Relaxed structures from a DFT study of a 4-layer stack of BN in Ab Ca Ab Bc stacking; sites lettered from the bottom, anions in capitals

They can include metastable forms, forms that only their symmetry keeps from distorting, and reference structures, such as a clean host or a free molecule. Many lattices were held, and may come from another functional.

A free-standing sheet (4 B and 4 N atoms), relaxed in r2SCAN+rVV10:
8
Lattice="2.1632 -1.2489 0 2.1632 1.2489 0 0 0 24" pbc="T T F"
N 0 0 7.091
B 1.442 0 7.092
B 0 0 10.367
N 2.884 0 10.367
N 0 0 13.631
B 1.442 0 13.632
N 1.442 0 16.911
B 2.884 0 16.909

A free-standing sheet (4 B and 4 N atoms), relaxed in rev-vdW-DF2:
8
Lattice="2.1726 -1.2544 0 2.1726 1.2544 0 0 0 24" pbc="T T F"
N 0 0 7.1
B 1.448 0 7.1
B 0 0 10.37
N 2.897 0 10.37
N 0 0 13.629
B 1.448 0 13.629
N 1.448 0 16.902
B 2.897 0 16.901

A free-standing sheet (4 B and 4 N atoms), relaxed in optB86b-vdW:
8
Lattice="2.1739 -1.2551 0 2.1739 1.2551 0 0 0 24" pbc="T T F"
N 0 0 7.12
B 1.449 0 7.12
B 0 0 10.376
N 2.899 0 10.375
N 0 0 13.623
B 1.449 0 13.624
N 1.449 0 16.882
B 2.899 0 16.881

A free-standing sheet (4 B and 4 N atoms), relaxed in LDA:
8
Lattice="2.156 -1.2447 0 2.156 1.2447 0 0 0 24" pbc="T T F"
N 0 0 7.159
B 1.437 0 7.16
B 0 0 10.384
N 2.875 0 10.384
N 0 0 13.613
B 1.437 0 13.614
N 1.437 0 16.843
B 2.875 0 16.842
